Relaxed structures from a DFT study of Cr(CO)6 adsorbed on bare RuAl(110)

They can include metastable forms and reference structures, such as a clean host or a free molecule. Learned potentials proposed many of the starting structures, and made any amorphous part.

A slab (Al32C6CrO6Ru32), relaxed in r2SCAN+rVV10 with the first 32 atoms held:
77
Lattice="11.9071 0 0 -5.9535 8.4196 0 0 0 27" pbc="T T F"
Al 1.488 0 5
Al 4.465 0 5
Al 7.442 0 5
Al 10.419 0 5
Ru 0 2.105 5
Ru 2.977 2.105 5
Ru 5.954 2.105 5
Ru 8.93 2.105 5
Al -1.488 4.21 5
Al 1.488 4.21 5
Al 4.465 4.21 5
Al 7.442 4.21 5
Ru -2.977 6.315 5
Ru 0 6.315 5
Ru 2.977 6.315 5
Ru 5.954 6.315 5
Ru 0 0 7.105
Ru 2.977 0 7.105
Ru 5.954 0 7.105
Ru 8.93 0 7.105
Al -1.488 2.105 7.105
Al 1.488 2.105 7.105
Al 4.465 2.105 7.105
Al 7.442 2.105 7.105
Ru -2.977 4.21 7.105
Ru 0 4.21 7.105
Ru 2.977 4.21 7.105
Ru 5.954 4.21 7.105
Al -4.465 6.315 7.105
Al -1.488 6.315 7.105
Al 1.488 6.315 7.105
Al 4.465 6.315 7.105
Al 1.486 0.013 9.229
Al 10.432 0.013 9.196
Ru 0.007 2.097 9.183
Ru 2.985 2.091 9.205
Ru 5.935 2.112 9.195
Ru 8.933 2.083 9.186
Al -1.486 4.206 9.195
Al 1.489 4.212 9.19
Al 4.45 4.204 9.209
Al 7.461 4.194 9.194
Ru -2.99 6.315 9.193
Ru -0.003 6.317 9.183
Ru 2.981 6.326 9.183
Ru 5.962 6.321 9.219
Al -1.5 8.407 9.209
Al 1.48 8.41 9.187
Al 7.406 1.991 11.185
Al -1.436 2.158 11.234
Al -4.434 6.281 11.24
Al 4.431 6.334 11.193
Ru 8.963 0.029 11.338
Al 4.476 2.024 11.265
Al 1.474 2.164 11.256
Ru 0.021 4.243 11.278
Al -1.533 6.284 11.284
Al 1.524 6.291 11.268
Ru -0.011 8.338 11.264
Ru 2.925 0.004 11.388
Ru 8.883 4.147 11.371
Ru 3.079 4.209 11.426
Ru 0.001 0.032 11.504
Ru 5.981 4.204 11.504
C 7.37 3.652 12.786
C 4.55 4.63 12.828
C 4.385 7.746 12.89
C -4.621 7.859 13.02
Cr 5.87 6.574 13.42
O 3.448 8.369 13.42
O -3.605 8.397 13.473
O 7.69 3.297 13.868
O 4.498 4.95 14.004
C 7.317 5.921 14.48
C 5.514 7.475 15.011
O -3.698 5.792 15.179
O 5.298 8.041 15.977

A slab (Al32C6CrO6Ru32), relaxed in rev-vdW-DF2 with the first 32 atoms held:
77
Lattice="11.9714 0 0 -5.9857 8.465 0 0 0 27.1458" pbc="T T F"
Al 1.496 0 5.027
Al 4.489 0 5.027
Al 7.482 0 5.027
Al 10.475 0 5.027
Ru 0 2.116 5.027
Ru 2.993 2.116 5.027
Ru 5.986 2.116 5.027
Ru 8.978 2.116 5.027
Al -1.496 4.233 5.027
Al 1.496 4.233 5.027
Al 4.489 4.233 5.027
Al 7.482 4.233 5.027
Ru -2.993 6.349 5.027
Ru 0 6.349 5.027
Ru 2.993 6.349 5.027
Ru 5.986 6.349 5.027
Ru 0 0 7.143
Ru 2.993 0 7.143
Ru 5.986 0 7.143
Ru 8.978 0 7.143
Al -1.496 2.116 7.143
Al 1.496 2.116 7.143
Al 4.489 2.116 7.143
Al 7.482 2.116 7.143
Ru -2.993 4.233 7.143
Ru 0 4.233 7.143
Ru 2.993 4.233 7.143
Ru 5.986 4.233 7.143
Al -4.489 6.349 7.143
Al -1.496 6.349 7.143
Al 1.496 6.349 7.143
Al 4.489 6.349 7.143
Al 1.497 0.019 9.245
Al 10.473 0.019 9.245
Ru 0.001 2.111 9.249
Ru 5.985 2.123 9.249
Al 4.489 4.215 9.245
Al 7.484 4.215 9.246
Ru -2.994 6.349 9.222
Ru 0 6.349 9.225
Ru 2.994 6.35 9.222
Ru 5.986 6.349 9.247
Ru 2.993 2.117 9.258
Ru 8.978 2.117 9.255
Al -1.506 4.235 9.255
Al 1.505 4.234 9.256
Al -1.505 8.464 9.256
Al 1.506 8.464 9.255
Al 4.453 6.347 11.215
Al -4.453 6.351 11.215
Al 4.516 2.057 11.345
Al 7.461 2.061 11.34
Al -1.475 2.173 11.34
Al 1.47 2.176 11.345
Ru -0.004 4.27 11.313
Al 1.517 6.345 11.341
Al -1.517 6.354 11.341
Ru 0.005 8.428 11.313
Ru 2.93 0.022 11.419
Ru 9.041 0.016 11.428
Ru 3.056 4.212 11.419
Ru 8.916 4.218 11.428
Ru -0.001 0.016 11.555
Ru 5.987 4.217 11.555
C 4.536 4.918 12.929
C 7.438 4.927 12.939
C -4.536 7.781 12.93
C 4.533 7.771 12.94
Cr 5.986 6.351 13.395
O 3.596 4.378 13.538
O 8.379 4.383 13.544
O -3.595 8.32 13.537
O 3.591 8.315 13.543
C 5.98 5.256 14.898
C 5.992 7.444 14.899
O 5.979 4.597 15.846
O 5.993 8.102 15.848

A slab (Al32C6CrO6Ru32), relaxed in vdW-DF2 with the first 32 atoms held:
77
Lattice="12.2309 0 0 -6.1155 8.6486 0 0 0 27.7344" pbc="T T F"
Al 1.528 0 5.136
Al 4.586 0 5.136
Al 7.644 0 5.136
Al 10.702 0 5.136
Ru 0 2.162 5.136
Ru 3.058 2.162 5.136
Ru 6.116 2.162 5.136
Ru 9.173 2.162 5.136
Al -1.529 4.324 5.136
Al 1.529 4.324 5.136
Al 4.586 4.324 5.136
Al 7.644 4.324 5.136
Ru -3.058 6.487 5.136
Ru 0 6.487 5.136
Ru 3.058 6.487 5.136
Ru 6.116 6.487 5.136
Ru 0 0 7.298
Ru 3.058 0 7.298
Ru 6.116 0 7.298
Ru 9.173 0 7.298
Al -1.528 2.162 7.298
Al 1.529 2.162 7.298
Al 4.586 2.162 7.298
Al 7.644 2.162 7.298
Ru -3.058 4.324 7.298
Ru 0 4.324 7.298
Ru 3.058 4.324 7.298
Ru 6.116 4.324 7.298
Al -4.586 6.487 7.298
Al -1.528 6.487 7.298
Al 1.529 6.487 7.298
Al 4.586 6.487 7.298
Ru -0.01 2.145 9.449
Ru 9.182 2.144 9.45
Ru 3.059 2.166 9.42
Ru 6.115 2.162 9.418
Al -1.528 4.331 9.437
Al 1.524 4.331 9.415
Al 7.651 4.33 9.402
Ru -3.059 6.493 9.416
Ru 0.003 6.494 9.418
Al -1.532 8.638 9.444
Al 1.521 0.006 9.457
Al 7.656 0.003 9.455
Al 10.703 0.011 9.47
Al 4.587 4.333 9.473
Ru 3.069 6.515 9.47
Ru 6.109 6.516 9.471
Al 4.593 2.03 11.521
Al 1.523 2.196 11.537
Al 7.641 2.179 11.539
Al -1.53 2.208 11.599
Ru 9.126 4.349 11.551
Ru 0.024 4.355 11.563
Al -1.54 6.488 11.618
Al 1.545 6.47 11.58
Al 4.591 6.511 11.585
Al 7.634 6.48 11.582
Ru -3.074 8.622 11.567
Ru 0.018 8.608 11.561
Ru 3.092 4.278 11.669
Ru 6.09 4.272 11.672
Ru 0.034 0.025 11.887
Ru 9.145 0.024 11.889
C 4.621 3.984 13.101
C 0.716 0.522 13.634
C 8.488 0.542 13.639
Cr 4.596 7.965 14.036
O 4.559 3.846 14.28
O 1.357 0.882 14.546
O 7.858 0.917 14.553
C 3.286 6.796 14.775
C 5.893 6.782 14.774
O 2.495 6.087 15.235
O 6.678 6.066 15.234
C 10.722 0.314 15.662
O 10.73 0.952 16.624

A slab (Al32C6CrO6Ru32), relaxed in rev-vdW-DF2 with the first 32 atoms held:
77
Lattice="11.9714 0 0 -5.9857 8.465 0 0 0 27.1458" pbc="T T F"
Al 1.496 0 5.027
Al 4.489 0 5.027
Al 7.482 0 5.027
Al 10.475 0 5.027
Ru 0 2.116 5.027
Ru 2.993 2.116 5.027
Ru 5.986 2.116 5.027
Ru 8.978 2.116 5.027
Al -1.496 4.233 5.027
Al 1.496 4.233 5.027
Al 4.489 4.233 5.027
Al 7.482 4.233 5.027
Ru -2.993 6.349 5.027
Ru 0 6.349 5.027
Ru 2.993 6.349 5.027
Ru 5.986 6.349 5.027
Ru 0 0 7.143
Ru 2.993 0 7.143
Ru 5.986 0 7.143
Ru 8.978 0 7.143
Al -1.496 2.116 7.143
Al 1.496 2.116 7.143
Al 4.489 2.116 7.143
Al 7.482 2.116 7.143
Ru -2.993 4.233 7.143
Ru 0 4.233 7.143
Ru 2.993 4.233 7.143
Ru 5.986 4.233 7.143
Al -4.489 6.349 7.143
Al -1.496 6.349 7.143
Al 1.496 6.349 7.143
Al 4.489 6.349 7.143
Al 10.491 0.012 9.242
Ru 0.005 2.107 9.235
Ru 5.967 2.123 9.243
Ru 8.982 2.092 9.234
Al -1.496 4.228 9.233
Al 1.503 4.232 9.234
Al 7.498 4.215 9.242
Ru -0.003 6.35 9.234
Ru -3.006 6.351 9.24
Ru 2.996 6.358 9.228
Al 1.491 8.453 9.232
Al 1.491 0.014 9.274
Ru 3.001 2.1 9.252
Al 4.477 4.224 9.259
Ru 5.997 6.355 9.265
Al -1.511 8.452 9.252
Al 4.456 6.366 11.25
Al 4.503 2.032 11.342
Al 7.442 1.991 11.257
Al -1.446 2.177 11.324
Al 1.483 2.19 11.341
Ru 0.014 4.273 11.313
Al -4.455 6.311 11.309
Ru -0.014 8.373 11.305
Ru 2.938 0.008 11.428
Ru 9.015 0.028 11.379
Ru 8.916 4.163 11.416
Al -1.552 6.313 11.375
Al 1.541 6.32 11.362
Ru 3.109 4.23 11.472
Ru 0.001 0.042 11.553
Ru 6.012 4.231 11.556
C 7.44 3.66 12.844
C 4.566 4.664 12.891
C 4.423 7.797 12.937
C -4.643 7.906 13.068
Cr 5.916 6.615 13.475
O 3.477 8.417 13.475
O -3.623 8.456 13.524
O 7.672 3.278 13.948
O 4.535 4.998 14.073
C 7.363 5.945 14.531
C 5.593 7.533 15.067
O -3.714 5.803 15.239
O 5.413 8.116 16.041

A slab (Al32C6CrO6Ru32), relaxed in vdW-DF2 with the first 32 atoms held:
77
Lattice="12.2309 0 0 -6.1155 8.6486 0 0 0 27.7344" pbc="T T F"
Al 1.528 0 5.136
Al 4.586 0 5.136
Al 7.644 0 5.136
Al 10.702 0 5.136
Ru 0 2.162 5.136
Ru 3.058 2.162 5.136
Ru 6.116 2.162 5.136
Ru 9.173 2.162 5.136
Al -1.529 4.324 5.136
Al 1.529 4.324 5.136
Al 4.586 4.324 5.136
Al 7.644 4.324 5.136
Ru -3.058 6.487 5.136
Ru 0 6.487 5.136
Ru 3.058 6.487 5.136
Ru 6.116 6.487 5.136
Ru 0 0 7.298
Ru 3.058 0 7.298
Ru 6.116 0 7.298
Ru 9.173 0 7.298
Al -1.528 2.162 7.298
Al 1.529 2.162 7.298
Al 4.586 2.162 7.298
Al 7.644 2.162 7.298
Ru -3.058 4.324 7.298
Ru 0 4.324 7.298
Ru 3.058 4.324 7.298
Ru 6.116 4.324 7.298
Al -4.586 6.487 7.298
Al -1.528 6.487 7.298
Al 1.529 6.487 7.298
Al 4.586 6.487 7.298
Al 10.704 0.018 9.445
Ru 0.007 2.14 9.438
Ru 3.067 2.156 9.439
Ru 6.1 2.183 9.447
Ru 9.178 2.151 9.428
Al -1.525 4.317 9.441
Al 1.524 4.325 9.433
Al 7.665 4.315 9.442
Ru -3.062 6.489 9.43
Ru -0.005 6.492 9.428
Ru 3.063 6.488 9.435
Al -1.544 8.642 9.442
Al 1.538 8.64 9.427
Al 1.527 0.014 9.497
Al 4.575 4.321 9.466
Ru 6.119 6.489 9.456
Al 7.603 2.023 11.48
Al 7.658 6.453 11.5
Al 4.579 6.558 11.499
Ru -0.014 8.538 11.537
Ru 9.182 0.033 11.611
Al 4.602 2.054 11.563
Al -1.488 2.191 11.569
Al 1.536 2.246 11.567
Ru 0.009 4.346 11.567
Al -1.592 6.426 11.626
Al 1.569 6.425 11.589
Ru 3.043 0 11.662
Ru 3.201 4.319 11.729
Ru 9.094 4.261 11.671
Ru 0.059 0.02 11.81
Ru 6.137 4.344 11.888
C 7.552 3.74 13.201
C 4.655 4.667 13.254
C -4.949 8.223 13.527
C 4.239 7.813 13.675
O -3.835 8.64 13.847
O 3.238 8.422 13.932
Cr 5.88 6.875 14.028
O 7.851 3.364 14.287
O 4.571 4.982 14.431
C 7.413 6.112 15.029
O -3.93 5.887 15.719
C 5.592 7.751 15.693
O 5.418 8.316 16.683
